Relaxed structures from a DFT study of one Ir atom on free-standing monolayer 1T-SnS2 with two S vacancies, one in each face and as close as they can be

They can include metastable forms and reference structures, such as a clean host or a free molecule. Learned potentials proposed many of the starting structures, and made any amorphous part.

A slab (IrS30Sn16, net moment 3 μB), relaxed in r2SCAN+rVV10:
47
Lattice="14.6204 0 0 -7.3102 12.6617 0 0 0 17" pbc="T T F"
S 0.944 2.731 6.778
S -4.474 12.117 6.779
S -0.933 5.795 6.945
S 2.776 5.807 6.948
S 4.586 8.9 6.935
S -2.761 8.961 6.946
S 0.907 8.966 6.929
S -0.897 12.165 6.948
S 2.691 12.186 6.936
S 11.82 2.649 6.971
S 4.651 2.688 6.979
S 10.042 5.801 7.017
S 8.201 8.916 6.972
S 8.296 2.641 7.106
S 6.433 5.866 7.106
Sn -0.845 1.728 8.171
Sn -6.24 11.07 8.172
Sn 2.818 1.629 8.315
Sn 4.314 10.932 8.28
Sn 0.931 4.772 8.378
Sn -0.919 7.913 8.392
Sn 2.707 7.869 8.415
Sn -2.714 11.086 8.38
Sn 0.857 11.075 8.414
Sn 6.441 1.597 8.498
Sn -2.745 4.766 8.459
Sn 4.602 4.783 8.499
Sn 8.24 4.759 8.549
Sn -4.558 7.905 8.459
Sn 10.124 1.556 8.636
Sn 6.408 7.993 8.636
Ir 6.308 12.087 9.208
S -0.861 3.641 9.821
S -4.591 10.099 9.822
S 4.586 0.497 9.877
S 2.721 3.727 9.877
S 0.888 6.838 9.874
S -2.719 6.874 9.909
S -0.945 10.015 9.874
S 2.671 9.985 9.855
S 8.197 0.48 9.957
S 6.39 3.691 9.983
S 10.099 3.74 9.996
S 4.513 6.861 9.958
S 8.286 6.879 9.997
S 11.702 0.367 10.222
S 6.161 9.955 10.221

A slab (IrS30Sn16, net moment 3 μB), relaxed in r2SCAN+rVV10:
47
Lattice="14.6204 0 0 -7.3102 12.6617 0 0 0 17" pbc="T T F"
S -4.325 12.155 6.677
S -1.193 5.892 6.829
S 2.939 5.895 6.757
S 8.262 8.833 6.759
S -2.724 8.981 6.818
S 0.965 9.023 6.806
S 4.638 9.03 6.847
S 4.571 2.658 6.863
S -0.818 12.199 6.857
S 2.803 12.24 6.935
S 8.219 2.693 6.985
S 10.02 5.783 6.97
S 6.408 5.851 6.999
S 11.957 2.68 7.24
S 0.425 1.252 7.759
Sn -6.047 10.932 7.904
Sn 0.9 4.675 8.056
Sn -4.527 7.904 8.344
Sn -0.873 7.912 8.265
Sn 2.748 7.889 8.258
Sn -2.61 11.039 8.26
Sn 4.462 11.016 8.288
Sn 0.937 11.091 8.324
Sn 2.915 1.584 8.379
Sn 6.415 1.62 8.386
Sn 4.547 4.799 8.394
Sn 8.191 4.809 8.482
Sn -2.794 4.916 8.533
Sn 6.398 7.99 8.489
Sn 9.945 1.654 8.586
Ir 6.668 12.105 9.017
Sn 13.254 2.024 9.202
S 0.953 6.776 9.634
S -4.537 10.085 9.689
S 4.585 0.43 9.818
S 2.839 3.592 9.842
S -0.852 10.009 9.77
S 2.741 10.03 9.773
S 8.086 0.458 9.921
S 6.349 3.7 9.871
S 4.512 6.899 9.855
S -2.744 7.034 9.886
S 8.267 6.956 9.896
S 10.008 3.852 10.011
S 6.318 10.052 10.061
S 11.91 0.366 10.323
S -1.037 4.079 10.271

A slab (IrS30Sn16, net moment 3 μB), relaxed in r2SCAN+rVV10:
47
Lattice="14.6204 0 0 -7.3102 12.6617 0 0 0 17" pbc="T T F"
S -4.095 12.083 6.291
S 8.318 8.581 6.588
S 4.641 2.748 6.766
S -2.54 8.749 6.822
S -0.676 12.16 6.873
S 8.29 2.689 7.14
S 10.153 5.64 7.122
S 2.709 5.86 7.101
S 6.369 5.92 7.061
S 0.997 8.971 7.064
S 4.595 9.213 7.12
S -0.969 5.624 7.242
Sn -6.016 10.887 7.298
S 2.821 12.331 7.282
S 0.507 1.567 7.506
S 11.969 2.513 7.752
Sn 2.882 1.514 7.961
Sn -2.583 10.984 8.076
Sn -4.479 7.856 8.3
Sn 6.352 1.614 8.355
Sn 4.548 4.844 8.468
Sn -0.833 7.863 8.504
Sn 2.812 7.978 8.534
Sn 6.44 8.123 8.492
Sn 0.957 11.101 8.544
Sn 8.155 4.845 8.566
Ir 7.054 12.327 8.671
Sn 0.897 4.733 8.778
Sn 4.572 11.265 8.762
Sn 9.865 1.685 8.911
Sn 11.828 4.761 8.866
S -4.608 10.139 9.349
S 4.393 0.434 9.583
Sn 13.232 1.615 9.83
S 2.831 3.439 9.799
S -0.962 10.039 9.844
S 6.271 3.689 9.908
S 8.283 7.051 9.894
S 6.621 10.371 9.945
S 7.892 0.544 10.041
S -2.764 7.017 10.011
S 4.629 6.956 9.975
S 0.969 6.922 10.062
S 2.728 10.043 10.061
S 9.839 3.868 10.253
S -1.008 3.914 10.583
S 11.192 0.523 10.709

A slab (IrS30Sn16, net moment 3 μB), relaxed in r2SCAN+rVV10:
47
Lattice="14.6204 0 0 -7.3102 12.6617 0 0 0 17" pbc="T T F"
S 1.051 2.579 6.626
S 2.549 12.189 6.638
S 11.859 2.573 6.729
S 4.838 2.776 6.703
S 4.487 8.693 6.733
S -0.951 5.743 6.778
S 2.753 5.707 6.783
S 0.816 8.874 6.763
S 8.344 2.654 6.946
S 10.059 5.76 6.902
S -2.767 9.053 6.897
S -0.979 12.139 6.853
S 6.519 6.048 7.045
S -4.68 12.127 7.153
S 7.485 10.118 7.576
Sn 4.181 10.828 7.785
Sn 13.759 1.478 7.904
Sn 3.05 1.732 7.981
Sn 0.908 4.664 8.186
Sn 2.647 7.801 8.245
Sn 0.82 11.022 8.232
Sn 11.892 4.66 8.271
Sn 4.67 4.834 8.302
Sn -0.952 7.857 8.263
Sn 10.166 1.502 8.422
Sn 6.537 1.596 8.351
Sn 8.279 4.787 8.423
Sn -2.673 11.07 8.439
Sn -4.546 7.899 8.485
Sn 6.367 8.116 8.768
Ir 6.174 11.76 8.919
Sn -5.922 11.573 9.399
S -0.818 3.417 9.563
S 2.753 3.555 9.636
S 2.674 9.996 9.587
S 0.861 6.737 9.71
S 8.255 0.432 9.783
S 4.598 0.619 9.758
S 6.416 3.704 9.81
S 10.138 3.655 9.83
S -2.673 6.758 9.787
S 4.411 6.786 9.848
S -0.856 9.953 9.797
S 11.876 0.462 9.977
S 8.223 6.832 9.998
S -4.248 9.974 10.175
S 5.835 9.942 10.374

A slab (IrS30Sn16, net moment 3 μB), relaxed in r2SCAN+rVV10:
47
Lattice="14.6204 0 0 -7.3102 12.6617 0 0 0 17" pbc="T T F"
S 4.691 2.698 6.545
S 0.917 2.683 6.605
S 2.68 12.153 6.594
S 11.973 2.511 6.72
S 8.263 2.644 6.69
S -0.953 5.802 6.719
S 2.752 5.803 6.701
S 0.85 8.924 6.682
S 4.597 8.868 6.707
S -1.036 12.102 6.718
S 6.442 5.869 6.754
S 10.049 5.859 6.794
S -2.866 8.991 6.846
S 8.113 9.315 7.103
S -5.109 12.101 7.103
Sn 2.854 1.726 7.841
Sn 4.648 11.15 7.982
Ir 7.481 11.459 7.952
Sn 6.428 1.565 8.115
Sn 0.896 4.717 8.126
Sn 4.601 4.793 8.148
Sn 2.733 7.924 8.144
Sn 0.915 11.061 8.097
Sn 13.734 1.336 8.174
Sn 10.058 1.545 8.16
Sn 8.248 4.743 8.193
Sn 11.902 4.678 8.19
Sn -0.941 7.898 8.218
Sn 6.388 7.931 8.304
Sn 9.999 7.962 8.381
Sn -2.799 11.061 8.351
S 2.748 3.595 9.537
S 2.824 10.069 9.5
S 8.177 0.503 9.587
S 4.47 0.63 9.572
S -0.831 3.507 9.594
S 6.372 3.659 9.598
S 10.062 3.653 9.633
S 0.925 6.821 9.618
S 11.733 0.507 9.676
S -2.698 6.76 9.691
S 4.54 6.838 9.681
S -0.831 10.029 9.65
S 8.205 6.809 9.754
S 6.372 10.117 9.794
S -4.233 9.832 10.086
Sn -6.185 11.499 10.455

A slab (IrS30Sn16, net moment 3 μB), relaxed in r2SCAN+rVV10:
47
Lattice="14.6204 0 0 -7.3102 12.6617 0 0 0 17" pbc="T T F"
S 0.831 2.667 6.515
S -4.587 12.052 6.514
S 4.576 2.645 6.713
S 11.637 2.747 6.742
S 8.196 8.708 6.74
S -0.932 5.845 6.77
S 10.043 5.801 6.844
S 2.794 5.916 6.768
S -2.717 8.937 6.77
S -0.792 12.128 6.768
S 8.27 2.607 6.911
S 6.39 5.861 6.91
S 1.067 9.059 6.868
S 4.829 9.317 7.094
S 3.171 12.189 7.096
Ir 5.463 11.598 7.442
Sn 13.531 1.517 7.723
Sn 8.077 10.964 7.722
Sn 2.724 1.575 8.029
Sn 0.91 4.731 8.121
Sn -2.76 11.089 8.12
Sn 6.386 1.576 8.237
Sn 4.555 4.746 8.237
Sn 8.203 4.738 8.316
Sn -2.746 4.757 8.272
Sn -4.566 7.909 8.271
Sn -0.875 7.939 8.266
Sn 2.814 7.978 8.355
Sn 1.004 11.113 8.355
Sn 10.086 1.573 8.549
Sn 6.403 7.951 8.546
S -0.881 3.41 9.48
S -4.8 10.198 9.479
S 4.534 0.48 9.605
S 2.681 3.69 9.606
S 6.344 3.666 9.742
S 0.906 6.804 9.681
S -2.716 6.876 9.735
S -0.967 10.049 9.681
S 8.134 0.528 9.808
S 10.064 3.767 9.821
S 4.522 6.784 9.807
S 8.292 6.836 9.82
Sn 4.725 11.171 9.797
S 2.578 9.932 10.064
S 11.623 0.766 10.486
S 6.473 9.685 10.485

A slab (IrS30Sn16, net moment 3 μB), relaxed in r2SCAN+rVV10:
47
Lattice="14.6204 0 0 -7.3102 12.6617 0 0 0 17" pbc="T T F"
S 0.906 2.449 6.482
S 4.761 2.738 6.477
S 11.713 2.636 6.605
S 2.776 5.844 6.649
S 8.288 2.628 6.721
S -0.943 5.755 6.675
S 6.462 5.959 6.707
S -4.528 12.064 6.699
S -0.807 12.107 6.69
S 10.107 5.904 6.793
S -2.814 8.884 6.807
S 0.954 8.962 6.772
S 4.451 9.065 6.807
S 2.997 12.122 6.886
S 7.28 10.234 7.128
Ir 5.157 11.238 7.153
Sn 13.507 1.24 7.676
Sn 2.959 1.6 7.712
Sn 0.915 4.591 8.007
Sn 6.451 1.583 8.107
Sn 4.622 4.793 8.054
Sn 8.231 4.783 8.131
Sn -2.719 11.086 8.143
Sn 11.938 4.621 8.153
Sn -0.84 7.863 8.215
Sn 0.974 11.074 8.227
Sn 10.045 1.564 8.324
Sn 2.719 7.873 8.274
Sn 6.343 8.084 8.31
Sn -4.323 7.781 8.499
Sn -6.476 11.404 9.198
S -0.849 3.269 9.362
S 2.77 3.52 9.398
S 4.548 0.588 9.514
S 6.384 3.711 9.563
S 0.946 6.686 9.627
S -0.893 10.009 9.639
Sn 4.563 11.117 9.589
S 8.153 0.535 9.685
S 10.068 3.744 9.657
S 4.565 6.784 9.669
S 8.261 6.96 9.652
S -2.559 6.662 9.78
S -4.444 9.939 9.771
S 2.498 9.864 9.988
S 11.732 0.781 10.155
S 6.388 9.827 10.523

A slab (IrS30Sn16, net moment 3 μB), relaxed in r2SCAN+rVV10:
47
Lattice="14.6204 0 0 -7.3102 12.6617 0 0 0 17" pbc="T T F"
S 0.984 2.769 6.509
S 11.902 2.601 6.646
S 4.745 2.731 6.561
S 8.294 2.625 6.732
S -0.953 5.885 6.716
S 2.767 5.865 6.748
S 6.445 5.915 6.842
S 10.029 5.915 6.784
S 0.882 8.966 6.804
S -0.979 12.107 6.796
S 2.846 12.093 6.781
S 4.599 8.861 6.92
S -2.891 9.074 6.906
S -4.966 12.142 7.059
S 7.989 9.35 7.211
Ir 7.428 11.635 7.66
Sn 2.878 1.759 7.801
Sn 13.728 1.443 7.957
Sn 0.912 4.761 8.086
Sn 10.111 1.536 8.214
Sn 6.461 1.573 8.172
Sn -2.725 4.732 8.15
Sn 8.255 4.741 8.203
Sn 4.606 4.786 8.178
Sn 0.969 11.08 8.228
Sn -0.943 7.946 8.277
Sn 2.738 7.93 8.307
Sn 4.812 11.11 8.278
Sn 9.976 7.98 8.388
Sn -2.821 11.129 8.39
Sn 6.35 7.918 8.528
S -0.814 3.518 9.488
S 2.717 3.572 9.522
S 4.493 0.66 9.598
S 6.397 3.662 9.636
S 10.099 3.683 9.628
S 8.227 0.536 9.669
S 11.876 0.618 9.722
S -2.723 6.8 9.7
S 0.888 6.808 9.68
S -0.891 10.054 9.729
S 2.82 10.076 9.688
S 4.485 6.711 9.809
S 8.256 6.764 9.801
Sn 8.012 11.079 10.046
S -4.37 9.9 10.128
S 6.149 9.562 10.491

A slab (IrS30Sn16, net moment 3 μB), relaxed in r2SCAN+rVV10:
47
Lattice="14.6204 0 0 -7.3102 12.6617 0 0 0 17" pbc="T T F"
Sn 13.485 1.161 6.545
S 11.535 2.829 6.916
S 0.923 2.546 7.208
S -0.904 5.853 7.249
S 8.132 2.635 7.349
S 2.758 5.825 7.32
S 10 5.903 7.309
S -4.436 12.157 7.322
S 6.374 5.843 7.379
S -2.762 9.009 7.366
S 0.928 9.004 7.404
S 8.131 9.159 7.407
S 2.829 12.034 7.428
S -0.877 12.16 7.411
S 4.474 2.595 7.497
S 4.551 9.067 7.461
Sn -2.698 4.7 8.621
Sn 10.099 1.603 8.651
Sn 0.911 4.733 8.701
Sn 8.241 4.766 8.781
Sn -0.949 7.921 8.808
Sn -4.602 7.985 8.81
Sn -2.759 11.119 8.836
Sn -6.434 11.327 8.831
Sn 6.384 1.603 8.9
Sn 4.566 4.74 8.853
Sn 2.699 7.87 8.853
Sn 6.404 7.946 8.872
Sn 0.872 11.1 8.886
Sn 2.651 1.514 9.014
Ir -0.18 1.204 9.05
Sn 4.447 10.938 9.156
S 12.409 0.562 9.897
S -0.812 3.349 9.902
S 10.165 3.673 10.154
S -2.75 6.805 10.206
S 0.858 6.796 10.249
S 8.334 0.562 10.282
S 6.449 3.739 10.316
S 2.704 3.795 10.292
S 4.548 6.861 10.298
S 8.251 6.862 10.28
S -0.964 10.021 10.309
S -4.671 10.152 10.28
S 4.618 0.511 10.402
S 6.383 9.98 10.394
S 2.611 9.967 10.455

A slab (S30Sn16), relaxed in r2SCAN+rVV10:
46
Lattice="14.6204 0 0 -7.3102 12.6617 0 0 0 17" pbc="T T F"
S -4.348 12.249 6.61
S 4.838 2.808 6.783
S 8.176 8.797 6.845
S -2.713 8.934 6.896
S 0.932 2.654 6.961
S 2.763 5.851 7.011
S -0.768 12.156 6.955
S 8.406 2.623 7.119
S 10.123 5.729 7.07
S -0.924 5.76 7.052
S 6.449 5.862 7.055
S 0.934 8.994 7.072
S 4.539 9.107 7.221
S 2.918 12.095 7.332
S 12.084 2.446 7.419
Sn 2.973 1.728 7.919
Sn 8.093 11.158 7.888
Sn -2.764 11.116 8.236
Sn 6.473 1.611 8.425
Sn -4.582 7.959 8.379
Sn 0.941 4.721 8.461
Sn 4.622 4.811 8.455
Sn 8.271 4.777 8.539
Sn -0.927 7.914 8.46
Sn 2.721 7.881 8.545
Sn 6.402 7.97 8.539
Sn -2.695 4.731 8.62
Sn 0.871 11.08 8.575
Sn 10.108 1.574 8.764
Sn -0.749 1.532 9.113
Sn 4.37 10.963 9.082
S -4.739 10.244 9.581
S 4.426 0.596 9.668
S 2.805 3.584 9.779
S 6.41 3.697 9.927
S 0.895 6.828 9.944
S 8.268 6.931 9.947
S -2.78 6.962 9.929
S -1.062 10.067 9.88
S 8.112 0.535 10.044
S 4.58 6.84 9.989
S 6.412 10.037 10.039
S 10.057 3.757 10.103
S -0.833 3.894 10.155
S 2.505 9.883 10.217
S 11.692 0.442 10.39
